Relaxed crystal structures

Mg6SnO8 (Fm-3m), relaxed in r2SCAN:
{"group": "Fm-3m", "cell": {"a": 8.537}, "sites": [["Sn", "4a", 0, 0, 0], ["Mg", "24d", 0, 0.25, 0.25], ["O", "8c", 0.25, 0.25, 0.25], ["O", "24e", 0.2391, 0, 0]]}

Li2SnO3 (C2/c), relaxed in r2SCAN:
{"group": "C2/c", "cell": {"a": 5.335, "b": 8.897, "c": 5.298, "beta": 112.3}, "sites": [["Sn", "4e", 0, 0.0899, 0.25], ["Li", "4e", 0, 0.4213, 0.25], ["Li", "4e", 0, 0.7414, 0.25], ["O", "4d", 0.25, 0.25, 0.5], ["O", "8f", 0.2697, 0.577, 0.4853]]}

SnB4O7 (Pmn21), relaxed in r2SCAN:
{"group": "Pmn2_1", "cell": {"a": 10.872, "b": 4.451, "c": 4.237}, "sites": [["Sn", "2a", 0, 0.3293, 0], ["O", "2a", 0, 0.732, 0.3354], ["O", "4b", 0.357, 0.859, -0.1359], ["O", "4b", 0.3619, 0.2276, 0.2738], ["O", "4b", 0.2189, 0.6287, 0.2678], ["B", "4b", 0.3774, 0.1721, 0.9445], ["B", "4b", 0.2489, 0.6761, 0.9136]]}

Mg2Sn3O8 (P4332), relaxed in r2SCAN:
{"group": "P4_332", "cell": {"a": 8.706}, "sites": [["Mg", "8c", 0.9891, 0.9891, 0.9891], ["Sn", "12d", 0.125, 0.3575, 0.8925], ["O", "8c", 0.3953, 0.3953, 0.3953], ["O", "24e", 0.1204, 0.1404, 0.3901]]}

Na2SnO3 (C2/c), relaxed in r2SCAN:
{"group": "C2/c", "cell": {"a": 5.53, "b": 9.586, "c": 11.031, "beta": 99.8}, "sites": [["Na", "8f", 0.237, 0.0788, -0.0002], ["Na", "4d", 0.25, 0.25, 0.5], ["Na", "4e", 0, 0.0852, 0.25], ["Sn", "4e", 0, 0.4184, 0.25], ["Sn", "4e", 0, 0.751, 0.25], ["O", "8f", 0.1488, 0.2696, 0.1443], ["O", "8f", 0.0954, 0.5847, 0.1438], ["O", "8f", 0.1472, 0.9009, 0.1431]]}

Li2SnO3 (P3112), relaxed in r2SCAN:
{"group": "P3_112", "cell": {"a": 5.198, "c": 7.354}, "sites": [["Sn", "3a", 0.12, 0.88, "1/3"], ["Li", "3a", 0.4489, 0.5511, "1/3"], ["Li", "3a", 0.78, 0.22, "1/3"], ["O", "3b", 0.0946, 0.9054, "5/6"], ["O", "3b", 0.4415, 0.5585, "5/6"], ["O", "3b", 0.786, 0.214, "5/6"]]}

Li2SnO3 (Immm), relaxed in r2SCAN:
{"group": "Immm", "cell": {"a": 3.063, "b": 9.162, "c": 4.114}, "sites": [["Sn", "2a", 0, 0, 0], ["Li", "4g", 0, 0.3296, 0], ["O", "2c", 0.5, 0.5, 0], ["O", "4h", 0, 0.3466, 0.5]]}

Li2SnO3 (Fddd), relaxed in r2SCAN:
{"group": "Fddd", "origin": 2, "cell": {"a": 6.009, "b": 8.733, "c": 18.194}, "sites": [["Sn", "16g", 0.125, 0.125, 0.7091], ["Li", "16g", 0.125, 0.125, 0.0469], ["Li", "16g", 0.125, 0.125, 0.8816], ["O", "16e", 0.8596, 0.125, 0.125], ["O", "32h", 0.6266, 0.3618, 0.0373]]}
